Relaxed structures from a DFT study of these cases:
- a 2-atom In cluster on Al(111)
- a single In adatom on Al(111)
- a 3-atom In cluster on Al(111)
- a 4-atom In cluster on Al(111)
- a 5-atom In cluster on Al(111)
- a 6-atom In cluster on Al(111)

They can include metastable forms and reference structures, such as a clean host or a free molecule. Learned potentials proposed many of the starting structures, and made any amorphous part.

A slab (Al64In3), relaxed in RPBE with the first 32 atoms held:
67
Lattice="11.4993 0 0 5.7497 9.9587 0 0 0 25.8846" pbc="T T F"
Al 1.437 0.83 2.038
Al 4.313 0.83 2.038
Al 7.187 0.83 2.038
Al 10.062 0.83 2.038
Al 2.875 3.319 2.038
Al 5.75 3.319 2.038
Al 8.624 3.319 2.038
Al 11.499 3.319 2.038
Al 4.313 5.809 2.038
Al 7.187 5.809 2.038
Al 10.062 5.809 2.038
Al 12.936 5.809 2.038
Al 5.75 8.298 2.038
Al 8.625 8.298 2.038
Al 11.499 8.298 2.038
Al 14.374 8.298 2.038
Al 2.875 1.66 4.385
Al 5.75 1.66 4.385
Al 8.625 1.66 4.385
Al 11.499 1.66 4.385
Al 4.313 4.15 4.385
Al 7.187 4.15 4.385
Al 10.062 4.15 4.385
Al 12.936 4.15 4.385
Al 5.75 6.639 4.385
Al 8.625 6.639 4.385
Al 11.499 6.639 4.385
Al 14.374 6.639 4.385
Al 7.187 9.129 4.385
Al 10.062 9.129 4.385
Al 12.936 9.129 4.385
Al 15.812 9.129 4.385
Al 2.876 0.028 6.695
Al 5.75 0.008 6.695
Al 8.625 0.001 6.676
Al 4.316 2.495 6.679
Al 7.186 2.491 6.685
Al 10.062 2.489 6.676
Al 12.938 2.5 6.69
Al 5.746 4.973 6.679
Al 8.618 4.976 6.694
Al 11.499 4.986 6.697
Al 14.367 4.984 6.69
Al 7.164 7.454 6.695
Al 10.082 7.458 6.704
Al 12.931 7.466 6.697
Al 15.803 7.463 6.69
Al 5.756 9.955 6.73
Al 8.607 8.31 8.922
Al 7.193 0.849 9.03
Al 10.051 0.836 9.026
Al 4.314 0.868 9.04
Al 2.881 3.344 9.033
Al 5.745 3.323 9.035
Al 8.611 3.305 9.029
Al 11.486 3.331 9.036
Al 4.294 5.792 9.033
Al 7.155 5.789 9.04
Al 12.944 5.805 9.039
Al 14.357 8.305 9.037
Al 1.438 0.914 9.082
Al 10.046 5.742 9.077
Al 5.676 8.256 9.082
Al 11.549 8.347 9.079
In 10.024 7.487 11.407
In 7.144 9.152 11.41
In 8.588 8.333 14.049

A slab (Al64In3), relaxed in PBEsol with the first 32 atoms held:
67
Lattice="11.3542 0 0 5.6771 9.833 0 0 0 25.558" pbc="T T F"
Al 1.419 0.819 2.012
Al 4.258 0.819 2.012
Al 7.096 0.819 2.012
Al 9.935 0.819 2.012
Al 2.838 3.277 2.012
Al 5.677 3.277 2.012
Al 8.516 3.277 2.012
Al 11.354 3.277 2.012
Al 4.258 5.735 2.012
Al 7.096 5.735 2.012
Al 9.935 5.735 2.012
Al 12.773 5.735 2.012
Al 5.677 8.194 2.012
Al 8.516 8.194 2.012
Al 11.354 8.194 2.012
Al 14.193 8.194 2.012
Al 2.838 1.639 4.33
Al 5.677 1.639 4.33
Al 8.516 1.639 4.33
Al 11.354 1.639 4.33
Al 4.258 4.097 4.33
Al 7.096 4.097 4.33
Al 9.935 4.097 4.33
Al 12.773 4.097 4.33
Al 5.677 6.556 4.33
Al 8.516 6.556 4.33
Al 11.354 6.556 4.33
Al 14.193 6.556 4.33
Al 7.096 9.014 4.33
Al 9.935 9.014 4.33
Al 12.773 9.014 4.33
Al 15.613 9.014 4.33
Al 2.842 0.033 6.609
Al 5.677 0.01 6.62
Al 8.515 0 6.605
Al 4.262 2.465 6.609
Al 7.094 2.459 6.614
Al 9.934 2.459 6.605
Al 12.775 2.472 6.614
Al 5.673 4.91 6.609
Al 8.507 4.912 6.619
Al 11.356 4.922 6.622
Al 14.187 4.92 6.619
Al 7.07 7.356 6.609
Al 9.958 7.362 6.612
Al 12.77 7.371 6.623
Al 15.601 7.367 6.614
Al 5.681 9.831 6.649
Al 8.499 8.204 8.784
Al 7.101 0.838 8.935
Al 9.927 0.824 8.934
Al 2.845 3.301 8.938
Al 5.673 3.28 8.942
Al 8.502 3.264 8.934
Al 11.342 3.288 8.944
Al 4.241 5.719 8.939
Al 12.781 5.732 8.945
Al 14.178 8.199 8.945
Al 1.42 0.902 8.965
Al 4.257 0.851 8.952
Al 7.069 5.722 8.952
Al 9.921 5.669 8.96
Al 5.605 8.152 8.965
Al 11.404 8.24 8.962
In 9.865 7.41 11.199
In 7.093 9.015 11.204
In 8.485 8.224 13.719

A slab (Al64In4), relaxed in r2SCAN+rVV10 with the first 32 atoms held:
68
Lattice="11.284 0 0 5.642 9.7722 0 0 0 25.4" pbc="T T F"
Al 1.41 0.814 2
Al 4.232 0.814 2
Al 7.052 0.814 2
Al 9.874 0.814 2
Al 2.821 3.257 2
Al 5.642 3.257 2
Al 8.463 3.257 2
Al 11.284 3.257 2
Al 4.232 5.7 2
Al 7.052 5.7 2
Al 9.874 5.7 2
Al 12.694 5.7 2
Al 5.642 8.143 2
Al 8.463 8.143 2
Al 11.284 8.143 2
Al 14.105 8.143 2
Al 2.821 1.629 4.303
Al 5.642 1.629 4.303
Al 8.463 1.629 4.303
Al 11.284 1.629 4.303
Al 4.232 4.072 4.303
Al 7.052 4.072 4.303
Al 9.874 4.072 4.303
Al 12.694 4.072 4.303
Al 5.642 6.515 4.303
Al 8.463 6.515 4.303
Al 11.284 6.515 4.303
Al 14.105 6.515 4.303
Al 7.052 8.958 4.303
Al 9.874 8.958 4.303
Al 12.694 8.958 4.303
Al 15.516 8.958 4.303
Al 2.819 0.004 6.579
Al 7.06 2.441 6.579
Al 9.883 2.441 6.569
Al 1.427 2.45 6.594
Al 4.239 2.458 6.58
Al 2.825 4.885 6.585
Al 5.655 4.88 6.561
Al 8.471 4.884 6.577
Al 11.291 4.894 6.578
Al 4.237 7.33 6.586
Al 7.045 7.317 6.579
Al 9.887 7.318 6.577
Al 12.701 7.327 6.577
Al 5.648 9.758 6.596
Al 11.301 9.769 6.578
Al 14.104 9.766 6.579
Al 4.238 0.838 8.798
Al 8.446 8.131 8.797
Al 1.398 0.826 8.904
Al 7.112 0.842 8.928
Al 9.883 0.815 8.884
Al 2.835 3.31 8.94
Al 5.662 3.278 8.871
Al 8.479 3.253 8.889
Al 11.291 3.255 8.884
Al 9.882 5.643 8.929
Al 4.234 5.701 8.887
Al 7.047 5.678 8.87
Al 12.71 5.703 8.891
Al 5.605 8.11 8.94
Al 11.312 8.132 8.897
Al 14.112 8.133 8.892
In 5.642 0.175 11.317
In 2.954 1.695 11.327
In 9.731 7.276 11.314
In 7.054 8.812 11.327

A slab (Al64In4), relaxed in r2SCAN+rVV10 with the first 32 atoms held:
68
Lattice="11.284 0 0 5.642 9.7722 0 0 0 25.4" pbc="T T F"
Al 1.41 0.814 2
Al 4.232 0.814 2
Al 7.052 0.814 2
Al 9.874 0.814 2
Al 2.821 3.257 2
Al 5.642 3.257 2
Al 8.463 3.257 2
Al 11.284 3.257 2
Al 4.232 5.7 2
Al 7.052 5.7 2
Al 9.874 5.7 2
Al 12.694 5.7 2
Al 5.642 8.143 2
Al 8.463 8.143 2
Al 11.284 8.143 2
Al 14.105 8.143 2
Al 2.821 1.629 4.303
Al 5.642 1.629 4.303
Al 8.463 1.629 4.303
Al 11.284 1.629 4.303
Al 4.232 4.072 4.303
Al 7.052 4.072 4.303
Al 9.874 4.072 4.303
Al 12.694 4.072 4.303
Al 5.642 6.515 4.303
Al 8.463 6.515 4.303
Al 11.284 6.515 4.303
Al 14.105 6.515 4.303
Al 7.052 8.958 4.303
Al 9.874 8.958 4.303
Al 12.694 8.958 4.303
Al 15.516 8.958 4.303
Al 2.823 0.01 6.578
Al 5.646 0 6.569
Al 8.46 0.004 6.593
Al 11.283 0.013 6.589
Al 4.233 2.444 6.571
Al 7.056 2.442 6.568
Al 9.875 2.449 6.564
Al 12.697 2.452 6.57
Al 5.637 4.883 6.578
Al 8.477 4.888 6.589
Al 11.279 4.892 6.581
Al 14.101 4.884 6.571
Al 7.056 7.329 6.597
Al 9.88 7.32 6.59
Al 12.693 7.329 6.565
Al 15.508 7.328 6.59
Al 4.249 0.83 8.886
Al 7.042 0.823 8.89
Al 1.412 0.866 8.893
Al 9.858 0.859 8.893
Al 5.639 3.239 8.885
Al 2.819 3.263 8.886
Al 8.462 3.252 8.884
Al 11.288 3.268 8.881
Al 4.191 5.679 8.892
Al 7.053 5.666 8.873
Al 9.912 5.681 8.924
Al 12.691 5.697 8.882
Al 5.654 8.142 8.876
Al 14.064 8.14 8.896
Al 8.498 8.165 8.872
Al 11.293 8.152 8.886
In 5.55 6.289 11.348
In 7.214 9.156 11.349
In 8.642 6.415 11.361
In 15.407 9.033 11.356

A slab (Al64In4), relaxed in r2SCAN+rVV10 with the first 32 atoms held:
68
Lattice="11.284 0 0 5.642 9.7722 0 0 0 25.4" pbc="T T F"
Al 1.41 0.814 2
Al 4.232 0.814 2
Al 7.052 0.814 2
Al 9.874 0.814 2
Al 2.821 3.257 2
Al 5.642 3.257 2
Al 8.463 3.257 2
Al 11.284 3.257 2
Al 4.232 5.7 2
Al 7.052 5.7 2
Al 9.874 5.7 2
Al 12.694 5.7 2
Al 5.642 8.143 2
Al 8.463 8.143 2
Al 11.284 8.143 2
Al 14.105 8.143 2
Al 2.821 1.629 4.303
Al 5.642 1.629 4.303
Al 8.463 1.629 4.303
Al 11.284 1.629 4.303
Al 4.232 4.072 4.303
Al 7.052 4.072 4.303
Al 9.874 4.072 4.303
Al 12.694 4.072 4.303
Al 5.642 6.515 4.303
Al 8.463 6.515 4.303
Al 11.284 6.515 4.303
Al 14.105 6.515 4.303
Al 7.052 8.958 4.303
Al 9.874 8.958 4.303
Al 12.694 8.958 4.303
Al 15.516 8.958 4.303
Al 0.006 0.004 6.579
Al 2.817 0.004 6.577
Al 5.641 0.021 6.588
Al 8.467 0.021 6.589
Al 1.412 2.437 6.577
Al 4.232 2.444 6.569
Al 9.876 2.443 6.57
Al 7.054 2.454 6.574
Al 2.838 4.875 6.588
Al 5.652 4.883 6.575
Al 8.456 4.882 6.575
Al 11.271 4.875 6.59
Al 4.251 7.323 6.59
Al 7.053 7.332 6.57
Al 9.858 7.323 6.59
Al 12.696 7.33 6.582
Al 12.701 5.652 8.848
Al 11.243 8.171 8.848
Al 14.15 8.172 8.847
Al 1.411 0.815 8.905
Al 4.209 0.831 8.89
Al 9.899 0.833 8.893
Al 7.055 0.886 8.907
Al 2.825 3.229 8.889
Al 11.285 3.232 8.894
Al 5.647 3.261 8.89
Al 8.463 3.261 8.892
Al 4.293 5.667 8.907
Al 7.055 5.7 8.891
Al 9.817 5.669 8.911
Al 5.668 8.157 8.895
Al 8.44 8.157 8.893
In 11.103 6.402 11.25
In 14.312 6.416 11.251
In 12.695 9.187 11.251
In 12.704 7.335 13.671

A slab (Al64In4), relaxed in r2SCAN+rVV10 with the first 32 atoms held:
68
Lattice="11.284 0 0 5.642 9.7722 0 0 0 25.4" pbc="T T F"
Al 1.41 0.814 2
Al 4.232 0.814 2
Al 7.052 0.814 2
Al 9.874 0.814 2
Al 2.821 3.257 2
Al 5.642 3.257 2
Al 8.463 3.257 2
Al 11.284 3.257 2
Al 4.232 5.7 2
Al 7.052 5.7 2
Al 9.874 5.7 2
Al 12.694 5.7 2
Al 5.642 8.143 2
Al 8.463 8.143 2
Al 11.284 8.143 2
Al 14.105 8.143 2
Al 2.821 1.629 4.303
Al 5.642 1.629 4.303
Al 8.463 1.629 4.303
Al 11.284 1.629 4.303
Al 4.232 4.072 4.303
Al 7.052 4.072 4.303
Al 9.874 4.072 4.303
Al 12.694 4.072 4.303
Al 5.642 6.515 4.303
Al 8.463 6.515 4.303
Al 11.284 6.515 4.303
Al 14.105 6.515 4.303
Al 7.052 8.958 4.303
Al 9.874 8.958 4.303
Al 12.694 8.958 4.303
Al 15.516 8.958 4.303
Al 2.821 0.001 6.591
Al 8.463 0.002 6.569
Al 7.059 2.446 6.575
Al 9.868 2.447 6.576
Al 4.234 2.459 6.591
Al 12.693 2.461 6.589
Al 5.644 4.884 6.569
Al 8.465 4.88 6.576
Al 11.283 4.886 6.57
Al 14.106 4.895 6.575
Al 7.038 7.319 6.589
Al 9.888 7.318 6.592
Al 12.703 7.325 6.576
Al 15.509 7.325 6.575
Al 11.3 9.765 6.591
Al 16.91 9.767 6.59
Al 1.371 0.84 8.859
Al 4.275 0.835 8.859
Al 7.078 0.827 8.885
Al 9.851 0.826 8.89
Al 2.822 3.327 8.907
Al 5.664 3.27 8.891
Al 8.465 3.258 8.902
Al 11.264 3.273 8.889
Al 4.231 5.701 8.886
Al 7.051 5.671 8.887
Al 9.877 5.677 8.895
Al 12.698 5.702 8.886
Al 5.584 8.11 8.907
Al 8.46 8.094 8.854
Al 11.344 8.111 8.912
Al 14.106 8.141 8.888
In 2.825 1.864 11.254
In 6.841 8.848 11.259
In 10.061 8.822 11.257
In 2.82 0.016 13.665

A slab (Al64In4), relaxed in RPBE with the first 32 atoms held:
68
Lattice="11.4993 0 0 5.7497 9.9587 0 0 0 25.8846" pbc="T T F"
Al 1.437 0.83 2.038
Al 4.313 0.83 2.038
Al 7.187 0.83 2.038
Al 10.062 0.83 2.038
Al 2.875 3.319 2.038
Al 5.75 3.319 2.038
Al 8.624 3.319 2.038
Al 11.499 3.319 2.038
Al 4.313 5.809 2.038
Al 7.187 5.809 2.038
Al 10.062 5.809 2.038
Al 12.936 5.809 2.038
Al 5.75 8.298 2.038
Al 8.625 8.298 2.038
Al 11.499 8.298 2.038
Al 14.374 8.298 2.038
Al 2.875 1.66 4.385
Al 5.75 1.66 4.385
Al 8.625 1.66 4.385
Al 11.499 1.66 4.385
Al 4.313 4.15 4.385
Al 7.187 4.15 4.385
Al 10.062 4.15 4.385
Al 12.936 4.15 4.385
Al 5.75 6.639 4.385
Al 8.625 6.639 4.385
Al 11.499 6.639 4.385
Al 14.374 6.639 4.385
Al 7.187 9.129 4.385
Al 10.062 9.129 4.385
Al 12.936 9.129 4.385
Al 15.812 9.129 4.385
Al 2.873 0.001 6.708
Al 1.452 2.491 6.704
Al 4.318 2.5 6.693
Al 7.189 2.487 6.676
Al 10.068 2.486 6.663
Al 2.873 4.976 6.683
Al 5.762 4.972 6.663
Al 8.628 4.979 6.676
Al 11.499 4.987 6.678
Al 4.314 7.473 6.683
Al 7.181 7.458 6.693
Al 10.068 7.462 6.698
Al 12.933 7.471 6.681
Al 5.755 9.946 6.704
Al 11.508 9.957 6.697
Al 14.367 9.955 6.677
Al 10.064 0.831 9.006
Al 4.313 0.861 8.976
Al 5.764 3.341 9.008
Al 8.635 3.314 9.005
Al 11.499 3.317 9.007
Al 4.308 5.811 9.006
Al 7.175 5.785 9.008
Al 12.939 5.814 9.014
Al 8.596 8.283 8.975
Al 14.37 8.294 9.012
Al 1.417 0.842 9.068
Al 7.247 0.862 9.06
Al 2.879 3.38 9.078
Al 10.063 5.744 9.063
Al 5.698 8.265 9.078
Al 11.519 8.288 9.058
In 5.804 0.186 11.551
In 2.983 1.789 11.566
In 9.93 7.346 11.55
In 7.123 8.967 11.567

A slab (Al64In4), relaxed in PBEsol with the first 32 atoms held:
68
Lattice="11.3542 0 0 5.6771 9.833 0 0 0 25.558" pbc="T T F"
Al 1.419 0.819 2.012
Al 4.258 0.819 2.012
Al 7.096 0.819 2.012
Al 9.935 0.819 2.012
Al 2.838 3.277 2.012
Al 5.677 3.277 2.012
Al 8.516 3.277 2.012
Al 11.354 3.277 2.012
Al 4.258 5.735 2.012
Al 7.096 5.735 2.012
Al 9.935 5.735 2.012
Al 12.773 5.735 2.012
Al 5.677 8.194 2.012
Al 8.516 8.194 2.012
Al 11.354 8.194 2.012
Al 14.193 8.194 2.012
Al 2.838 1.639 4.33
Al 5.677 1.639 4.33
Al 8.516 1.639 4.33
Al 11.354 1.639 4.33
Al 4.258 4.097 4.33
Al 7.096 4.097 4.33
Al 9.935 4.097 4.33
Al 12.773 4.097 4.33
Al 5.677 6.556 4.33
Al 8.516 6.556 4.33
Al 11.354 6.556 4.33
Al 14.193 6.556 4.33
Al 7.096 9.014 4.33
Al 9.935 9.014 4.33
Al 12.773 9.014 4.33
Al 15.613 9.014 4.33
Al 2.833 0.003 6.607
Al 1.432 2.465 6.625
Al 4.265 2.477 6.609
Al 7.101 2.456 6.607
Al 9.941 2.455 6.597
Al 2.838 4.915 6.615
Al 5.69 4.909 6.597
Al 8.52 4.914 6.607
Al 11.356 4.923 6.609
Al 4.259 7.376 6.614
Al 7.084 7.36 6.608
Al 9.946 7.362 6.606
Al 12.778 7.373 6.607
Al 5.678 9.819 6.625
Al 11.371 9.83 6.606
Al 14.189 9.829 6.609
Al 4.259 0.845 8.824
Al 8.492 8.181 8.823
Al 1.398 0.832 8.936
Al 9.94 0.819 8.921
Al 5.69 3.294 8.922
Al 8.528 3.272 8.92
Al 11.358 3.275 8.922
Al 4.256 5.737 8.92
Al 7.088 5.717 8.921
Al 12.78 5.739 8.93
Al 11.38 8.181 8.929
Al 14.193 8.188 8.93
Al 7.155 0.848 8.964
Al 2.845 3.334 8.98
Al 9.939 5.675 8.968
Al 5.631 8.161 8.978
In 5.654 0.17 11.328
In 2.97 1.695 11.339
In 9.78 7.33 11.327
In 7.104 8.868 11.339

A slab (Al64In4), relaxed in RPBE with the first 32 atoms held:
68
Lattice="11.4993 0 0 5.7497 9.9587 0 0 0 25.8846" pbc="T T F"
Al 1.437 0.83 2.038
Al 4.313 0.83 2.038
Al 7.187 0.83 2.038
Al 10.062 0.83 2.038
Al 2.875 3.319 2.038
Al 5.75 3.319 2.038
Al 8.624 3.319 2.038
Al 11.499 3.319 2.038
Al 4.313 5.809 2.038
Al 7.187 5.809 2.038
Al 10.062 5.809 2.038
Al 12.936 5.809 2.038
Al 5.75 8.298 2.038
Al 8.625 8.298 2.038
Al 11.499 8.298 2.038
Al 14.374 8.298 2.038
Al 2.875 1.66 4.385
Al 5.75 1.66 4.385
Al 8.625 1.66 4.385
Al 11.499 1.66 4.385
Al 4.313 4.15 4.385
Al 7.187 4.15 4.385
Al 10.062 4.15 4.385
Al 12.936 4.15 4.385
Al 5.75 6.639 4.385
Al 8.625 6.639 4.385
Al 11.499 6.639 4.385
Al 14.374 6.639 4.385
Al 7.187 9.129 4.385
Al 10.062 9.129 4.385
Al 12.936 9.129 4.385
Al 15.812 9.129 4.385
Al 0.004 0.003 6.669
Al 2.87 0.003 6.669
Al 5.751 0.014 6.702
Al 8.623 0.014 6.702
Al 1.437 2.485 6.669
Al 4.309 2.488 6.663
Al 7.187 2.497 6.676
Al 10.065 2.488 6.663
Al 2.887 4.974 6.702
Al 5.756 4.976 6.676
Al 8.618 4.976 6.676
Al 11.487 4.974 6.702
Al 4.323 7.461 6.702
Al 7.187 7.473 6.663
Al 10.051 7.461 6.702
Al 12.937 7.469 6.711
Al 1.437 0.83 9.023
Al 4.29 0.847 9.012
Al 10.084 0.847 9.011
Al 2.878 3.292 9.012
Al 5.751 3.32 9.011
Al 8.623 3.32 9.011
Al 11.495 3.292 9.012
Al 7.187 5.808 9.011
Al 12.936 5.756 9.017
Al 5.776 8.31 9.012
Al 8.598 8.31 9.011
Al 11.453 8.325 9.017
Al 14.42 8.326 9.017
Al 7.187 0.903 9.065
Al 4.375 5.773 9.064
Al 9.998 5.773 9.065
In 11.273 6.508 11.486
In 14.599 6.508 11.484
In 12.935 9.389 11.486
In 12.94 7.468 14.02

A slab (Al64In4), relaxed in PBEsol with the first 32 atoms held:
68
Lattice="11.3542 0 0 5.6771 9.833 0 0 0 25.558" pbc="T T F"
Al 1.419 0.819 2.012
Al 4.258 0.819 2.012
Al 7.096 0.819 2.012
Al 9.935 0.819 2.012
Al 2.838 3.277 2.012
Al 5.677 3.277 2.012
Al 8.516 3.277 2.012
Al 11.354 3.277 2.012
Al 4.258 5.735 2.012
Al 7.096 5.735 2.012
Al 9.935 5.735 2.012
Al 12.773 5.735 2.012
Al 5.677 8.194 2.012
Al 8.516 8.194 2.012
Al 11.354 8.194 2.012
Al 14.193 8.194 2.012
Al 2.838 1.639 4.33
Al 5.677 1.639 4.33
Al 8.516 1.639 4.33
Al 11.354 1.639 4.33
Al 4.258 4.097 4.33
Al 7.096 4.097 4.33
Al 9.935 4.097 4.33
Al 12.773 4.097 4.33
Al 5.677 6.556 4.33
Al 8.516 6.556 4.33
Al 11.354 6.556 4.33
Al 14.193 6.556 4.33
Al 7.096 9.014 4.33
Al 9.935 9.014 4.33
Al 12.773 9.014 4.33
Al 15.613 9.014 4.33
Al 0.005 0.003 6.604
Al 2.833 0.003 6.603
Al 5.674 0.019 6.62
Al 8.519 0.019 6.62
Al 1.419 2.452 6.604
Al 4.255 2.457 6.597
Al 7.097 2.469 6.604
Al 9.938 2.457 6.598
Al 2.853 4.905 6.619
Al 5.686 4.912 6.604
Al 8.507 4.912 6.604
Al 11.34 4.905 6.62
Al 4.276 7.368 6.62
Al 7.096 7.379 6.598
Al 9.918 7.368 6.62
Al 12.774 7.375 6.618
Al 1.419 0.819 8.937
Al 4.238 0.834 8.928
Al 9.955 0.836 8.929
Al 7.096 0.894 8.946
Al 2.842 3.252 8.928
Al 5.679 3.279 8.925
Al 8.514 3.279 8.925
Al 11.352 3.254 8.93
Al 4.322 5.699 8.946
Al 7.097 5.734 8.925
Al 9.871 5.7 8.947
Al 12.776 5.685 8.888
Al 5.7 8.204 8.93
Al 8.492 8.204 8.929
Al 11.309 8.22 8.888
Al 14.237 8.222 8.887
In 11.164 6.439 11.275
In 14.395 6.451 11.276
In 12.771 9.242 11.276
In 12.775 7.376 13.668

A slab (Al64In5), relaxed in r2SCAN+rVV10 with the first 32 atoms held:
69
Lattice="11.284 0 0 5.642 9.7722 0 0 0 25.4" pbc="T T F"
Al 1.41 0.814 2
Al 4.232 0.814 2
Al 7.052 0.814 2
Al 9.874 0.814 2
Al 2.821 3.257 2
Al 5.642 3.257 2
Al 8.463 3.257 2
Al 11.284 3.257 2
Al 4.232 5.7 2
Al 7.052 5.7 2
Al 9.874 5.7 2
Al 12.694 5.7 2
Al 5.642 8.143 2
Al 8.463 8.143 2
Al 11.284 8.143 2
Al 14.105 8.143 2
Al 2.821 1.629 4.303
Al 5.642 1.629 4.303
Al 8.463 1.629 4.303
Al 11.284 1.629 4.303
Al 4.232 4.072 4.303
Al 7.052 4.072 4.303
Al 9.874 4.072 4.303
Al 12.694 4.072 4.303
Al 5.642 6.515 4.303
Al 8.463 6.515 4.303
Al 11.284 6.515 4.303
Al 14.105 6.515 4.303
Al 7.052 8.958 4.303
Al 9.874 8.958 4.303
Al 12.694 8.958 4.303
Al 15.516 8.958 4.303
Al 5.641 0.002 6.575
Al 1.413 2.444 6.573
Al 4.243 2.437 6.59
Al 7.047 2.437 6.577
Al 9.877 2.432 6.601
Al 2.829 4.895 6.577
Al 5.65 4.877 6.58
Al 8.472 4.883 6.595
Al 11.297 4.893 6.6
Al 4.247 7.322 6.561
Al 7.066 7.328 6.579
Al 9.878 7.339 6.576
Al 12.7 7.328 6.574
Al 5.639 9.762 6.575
Al 8.476 9.767 6.588
Al 14.11 9.77 6.574
Al 1.386 0.802 8.809
Al 2.825 3.286 8.812
Al 4.244 0.81 8.907
Al 7.047 0.803 8.881
Al 9.831 0.777 8.921
Al 8.45 3.237 8.909
Al 5.677 3.282 8.945
Al 11.304 3.25 8.896
Al 4.248 5.722 8.866
Al 7.059 5.701 8.893
Al 9.886 5.73 8.907
Al 12.709 5.757 8.927
Al 5.634 8.122 8.864
Al 8.461 8.108 8.947
Al 14.105 8.145 8.878
Al 11.294 8.156 8.88
In 11.278 1.408 11.353
In 4.246 2.605 11.363
In 9.778 4.142 11.417
In 12.89 4.166 11.358
In 8.333 9.717 11.357

A slab (Al64In5), relaxed in r2SCAN+rVV10 with the first 32 atoms held:
69
Lattice="11.284 0 0 5.642 9.7722 0 0 0 25.4" pbc="T T F"
Al 1.41 0.814 2
Al 4.232 0.814 2
Al 7.052 0.814 2
Al 9.874 0.814 2
Al 2.821 3.257 2
Al 5.642 3.257 2
Al 8.463 3.257 2
Al 11.284 3.257 2
Al 4.232 5.7 2
Al 7.052 5.7 2
Al 9.874 5.7 2
Al 12.694 5.7 2
Al 5.642 8.143 2
Al 8.463 8.143 2
Al 11.284 8.143 2
Al 14.105 8.143 2
Al 2.821 1.629 4.303
Al 5.642 1.629 4.303
Al 8.463 1.629 4.303
Al 11.284 1.629 4.303
Al 4.232 4.072 4.303
Al 7.052 4.072 4.303
Al 9.874 4.072 4.303
Al 12.694 4.072 4.303
Al 5.642 6.515 4.303
Al 8.463 6.515 4.303
Al 11.284 6.515 4.303
Al 14.105 6.515 4.303
Al 7.052 8.958 4.303
Al 9.874 8.958 4.303
Al 12.694 8.958 4.303
Al 15.516 8.958 4.303
Al 2.83 0 6.588
Al 5.644 0.002 6.565
Al 4.234 2.448 6.594
Al 7.051 2.445 6.569
Al 9.882 2.449 6.586
Al 12.692 2.45 6.599
Al 5.64 4.883 6.594
Al 8.464 4.885 6.565
Al 11.282 4.881 6.571
Al 14.101 4.889 6.558
Al 7.058 7.323 6.587
Al 9.882 7.325 6.561
Al 12.7 7.335 6.572
Al 15.509 7.33 6.6
Al 5.646 9.771 6.592
Al 14.106 9.763 6.586
Al 1.43 0.806 8.897
Al 4.285 0.804 8.899
Al 7.055 0.82 8.882
Al 9.857 0.824 8.876
Al 2.821 3.294 8.883
Al 5.647 3.256 8.909
Al 8.46 3.253 8.882
Al 11.281 3.29 8.913
Al 4.201 5.684 8.883
Al 7.09 5.66 8.898
Al 9.888 5.695 8.873
Al 12.683 5.709 8.868
Al 5.661 8.132 8.896
Al 8.518 8.113 8.887
Al 11.298 8.135 8.873
Al 14.077 8.13 8.912
In 3.056 1.809 11.391
In 11.211 1.81 11.383
In 5.608 6.22 11.392
In 7.287 8.825 11.4
In 15.328 8.927 11.381

A slab (Al64In5), relaxed in r2SCAN+rVV10 with the first 32 atoms held:
69
Lattice="11.284 0 0 5.642 9.7722 0 0 0 25.4" pbc="T T F"
Al 1.41 0.814 2
Al 4.232 0.814 2
Al 7.052 0.814 2
Al 9.874 0.814 2
Al 2.821 3.257 2
Al 5.642 3.257 2
Al 8.463 3.257 2
Al 11.284 3.257 2
Al 4.232 5.7 2
Al 7.052 5.7 2
Al 9.874 5.7 2
Al 12.694 5.7 2
Al 5.642 8.143 2
Al 8.463 8.143 2
Al 11.284 8.143 2
Al 14.105 8.143 2
Al 2.821 1.629 4.303
Al 5.642 1.629 4.303
Al 8.463 1.629 4.303
Al 11.284 1.629 4.303
Al 4.232 4.072 4.303
Al 7.052 4.072 4.303
Al 9.874 4.072 4.303
Al 12.694 4.072 4.303
Al 5.642 6.515 4.303
Al 8.463 6.515 4.303
Al 11.284 6.515 4.303
Al 14.105 6.515 4.303
Al 7.052 8.958 4.303
Al 9.874 8.958 4.303
Al 12.694 8.958 4.303
Al 15.516 8.958 4.303
Al 5.654 0.013 6.603
Al 8.467 0.029 6.585
Al 1.416 2.44 6.581
Al 4.233 2.448 6.58
Al 7.054 2.442 6.583
Al 9.884 2.437 6.568
Al 2.837 4.863 6.576
Al 5.653 4.881 6.572
Al 8.466 4.886 6.584
Al 11.262 4.869 6.585
Al 4.261 7.33 6.578
Al 7.05 7.327 6.581
Al 9.87 7.313 6.604
Al 12.684 7.336 6.564
Al 5.648 9.77 6.583
Al 8.468 9.77 6.572
Al 12.681 5.683 8.772
Al 14.112 8.168 8.772
Al 1.418 0.811 8.895
Al 4.232 0.811 8.888
Al 9.889 0.837 8.88
Al 2.829 3.184 8.941
Al 11.273 3.235 8.879
Al 5.651 3.263 8.887
Al 8.462 3.259 8.889
Al 4.262 5.688 8.885
Al 7.054 5.692 8.89
Al 8.467 8.145 8.891
Al 5.71 8.175 8.946
Al 11.256 8.159 8.896
Al 7.054 0.885 8.954
Al 9.815 5.666 8.956
In 13.97 4.772 11.265
In 11.251 6.339 11.272
In 15.541 7.516 11.269
In 12.819 9.076 11.27
In 13.38 6.938 13.502
